Relaxed structures: Ag(111) on SnO2(100) (rutile structure)

The metal film is strained to fit the substrate, and the learned potential PET-MAD placed it. DFT then relaxed the substrate's upper half and the film's two nearest planes, with the rest of the film rigid.

The substrate's slab alone (40 O and 20 Sn atoms), relaxed in r2SCAN+rVV10:
60
Lattice="-4.746 -6.3949 0 9.4919 -3.1974 0 0 0 29.5361" pbc="T T F"
O 0.671 -7.993 5.5
O 5.417 -7.993 5.5
O 0.672 -4.796 5.5
O 5.417 -4.796 5.5
O 0.671 -1.598 5.5
Sn -4.683 -6.394 6.531
Sn 0.063 -6.394 6.531
Sn 4.809 -6.394 6.531
Sn 0.063 -3.197 6.531
Sn 4.809 -3.197 6.531
O 3.701 -7.993 7.392
O -1.045 -4.796 7.392
O 3.701 -4.796 7.392
O -1.045 -1.599 7.392
O 3.701 -1.599 7.392
O -3.343 -6.395 8.046
O 1.403 -6.395 8.046
O 6.149 -6.395 8.046
O 1.403 -3.197 8.046
O 6.149 -3.197 8.046
Sn 2.372 -7.994 8.936
Sn -2.374 -4.796 8.936
Sn 2.372 -4.796 8.936
Sn 7.118 -4.796 8.936
Sn 2.372 -1.599 8.936
O -1.451 -6.395 9.857
O 3.295 -6.395 9.857
O -1.451 -3.197 9.857
O 3.295 -3.197 9.857
O 8.041 -3.197 9.857
O 0.922 -7.994 10.386
O 5.668 -7.994 10.386
O 0.922 -4.796 10.386
O 5.668 -4.796 10.386
O 0.922 -1.599 10.386
Sn -0.001 -6.395 11.308
Sn 4.745 -6.395 11.308
Sn -0.001 -3.197 11.308
Sn 4.745 -3.197 11.308
Sn -0.001 0 11.308
O 3.776 -7.994 12.197
O -0.97 -4.796 12.197
O 3.776 -4.796 12.197
O -0.97 -1.599 12.197
O 3.776 -1.599 12.197
O -3.418 -6.395 12.85
O 1.328 -6.395 12.85
O 6.074 -6.395 12.85
O 1.328 -3.197 12.85
O 6.074 -3.197 12.85
Sn 2.436 -7.994 13.711
Sn -2.31 -4.796 13.711
Sn 2.436 -4.796 13.711
Sn 7.182 -4.796 13.711
Sn 2.436 -1.599 13.711
O -1.703 -6.395 14.743
O 3.043 -6.395 14.743
O -1.703 -3.198 14.743
O 3.043 -3.198 14.743
O 7.789 -3.198 14.743

The strained film alone (40 Ag atoms), relaxed in r2SCAN+rVV10:
40
Lattice="-4.746 -6.3949 0 9.4919 -3.1974 0 0 0 29.5361" pbc="T T F"
Ag 2.093 -8.233 17.107
Ag 4.94 -7.594 17.107
Ag -2.653 -6.634 17.107
Ag 0.194 -5.995 17.107
Ag 3.042 -5.355 17.107
Ag 5.89 -4.716 17.107
Ag 8.737 -4.076 17.107
Ag -1.704 -3.757 17.107
Ag 1.144 -3.117 17.107
Ag 3.991 -2.478 17.107
Ag 3.725 -8.792 19.392
Ag -1.021 -7.193 19.392
Ag 1.826 -6.553 19.392
Ag 4.674 -5.914 19.392
Ag 7.521 -5.275 19.392
Ag -2.92 -4.955 19.392
Ag -0.072 -4.315 19.392
Ag 2.775 -3.676 19.392
Ag 5.623 -3.036 19.392
Ag 0.877 -1.438 19.392
Ag 0.6 -7.745 21.667
Ag 3.448 -7.106 21.667
Ag 6.296 -6.466 21.667
Ag -4.146 -6.147 21.667
Ag -1.298 -5.507 21.667
Ag 1.55 -4.868 21.667
Ag 4.397 -4.228 21.667
Ag 7.245 -3.589 21.667
Ag -0.349 -2.629 21.667
Ag 2.499 -1.99 21.667
Ag 2.182 -8.278 24.02
Ag 5.03 -7.639 24.02
Ag -2.564 -6.679 24.02
Ag 0.284 -6.04 24.02
Ag 3.132 -5.4 24.02
Ag 5.979 -4.761 24.02
Ag -1.614 -3.802 24.02
Ag 1.233 -3.162 24.02
Ag 4.081 -2.523 24.02
Ag -0.665 -0.924 24.02
